Relaxed structures: P21/m HfSe3(101) on I-42m Cu2CdGeTe4(103)

3 cells of HfSe3(101) on 2 of Cu2CdGeTe4(103), with [010] along [3-1-1]; the film is strained by +4.8% and +0.5% in the plane and −1.5% along its normal. The learned potential PET-MAD placed the film on the substrate, for up to three pairs of terminations. DFT then relaxed up to 6 Å on each side of the interface, with the rest of the substrate held and the rest of the film rigid, and the same atoms of each slab alone.

The strained slab of P21/m HfSe3(101) alone (30 Hf and 90 Se atoms), relaxed in r2SCAN+rVV10:
120
Lattice="3.0763 10.991 0 -12.3054 0 0 0 0 38.4" pbc="T T F"
Se -7.548 1.473 6.811
Se -6.525 5.138 6.811
Se -5.501 8.802 6.811
Se -5.858 1.008 8.399
Se -4.833 4.672 8.397
Se -3.808 8.335 8.396
Hf -7.216 3.357 8.832
Hf -6.191 7.021 8.832
Hf -5.165 10.684 8.832
Se -9.287 1.966 9.771
Se -8.262 5.629 9.772
Se -7.236 9.293 9.772
Se -4.089 0.475 11.031
Se -3.065 4.139 11.031
Se -2.039 7.803 11.031
Se -6.375 3.123 11.386
Se -5.349 6.787 11.385
Se -4.324 10.451 11.386
Se -10.873 0.446 12.417
Se -9.847 4.109 12.417
Se -8.822 7.773 12.417
Hf -8.471 1.747 12.462
Hf -7.445 5.41 12.462
Hf -6.42 9.074 12.462
Se -2.693 0.074 12.887
Hf -4.094 2.446 12.937
Se -1.668 3.738 12.886
Hf -3.068 6.109 12.937
Se -0.642 7.402 12.886
Hf -2.043 9.773 12.937
Se -6.141 1.049 14.054
Se -5.116 4.713 14.054
Se -4.091 8.377 14.054
Se -9.57 0.099 14.352
Se -8.544 3.763 14.352
Se -7.519 7.427 14.352
Se 0.082 3.147 15.385
Se 1.107 6.811 15.385
Se 2.132 10.474 15.385
Se -3.359 2.192 15.678
Se -2.333 5.856 15.678
Se -1.308 9.519 15.678
Hf -5.416 0.799 16.792
Se -6.794 3.22 16.755
Hf -4.39 4.462 16.792
Se -5.769 6.884 16.755
Hf -3.365 8.126 16.792
Se -4.744 10.548 16.755
Hf -1.054 1.461 17.274
Se -10.955 2.683 17.319
Hf -0.028 5.125 17.274
Se -9.929 6.346 17.319
Hf 0.997 8.788 17.274
Se -8.904 10.01 17.319
Se -3.113 0.065 18.387
Se -2.087 3.729 18.387
Se -1.062 7.393 18.387
Se -5.516 2.78 18.686
Se -4.49 6.443 18.686
Se -3.465 10.107 18.686
Se -9.195 2.163 19.718
Se -8.169 5.827 19.718
Se -7.144 9.491 19.718
Se -0.33 1.208 20.012
Se 0.695 4.872 20.012
Se 1.721 8.536 20.012
Se -3.766 2.237 21.089
Hf -1.362 3.479 21.126
Se -2.74 5.901 21.089
Hf -0.336 7.142 21.126
Se -1.715 9.564 21.089
Hf 0.689 10.806 21.126
Hf -10.33 0.477 21.608
Hf -9.305 4.141 21.608
Hf -8.279 7.804 21.608
Se -7.926 1.699 21.653
Se -6.9 5.363 21.653
Se -5.875 9.026 21.653
Se -11.364 2.745 22.721
Se -10.338 6.409 22.721
Se -9.313 10.073 22.721
Se -2.487 1.796 23.02
Se -1.461 5.459 23.02
Se -0.436 9.123 23.02
Se -6.166 1.18 24.052
Se -5.141 4.843 24.052
Se -4.115 8.507 24.052
Se -9.607 0.224 24.345
Se -8.581 3.888 24.345
Se -7.556 7.552 24.345
Se -0.746 1.197 25.529
Hf -10.627 2.489 25.47
Se 0.279 4.861 25.529
Hf -9.601 6.152 25.47
Se 1.304 8.525 25.529
Hf -8.576 9.816 25.47
Hf -6.232 3.188 25.935
Hf -5.207 6.852 25.935
Hf -4.181 10.515 25.935
Se -4.85 0.814 25.968
Se -3.824 4.478 25.968
Se -2.799 8.142 25.968
Se -8.331 1.81 27.013
Se -7.306 5.473 27.013
Se -6.28 9.137 27.013
Se -11.658 0.793 27.376
Se -10.633 4.457 27.376
Se -9.607 8.12 27.376
Se -5.433 2.974 28.639
Se -4.407 6.637 28.639
Se -3.382 10.301 28.639
Hf -7.503 1.578 29.578
Hf -6.478 5.242 29.578
Hf -5.452 8.906 29.578
Se -9.89 0.269 30.006
Se -8.865 3.933 30.006
Se -7.839 7.596 30.006
Se -7.17 3.466 31.591
Se -6.145 7.13 31.591
Se -5.12 10.793 31.591
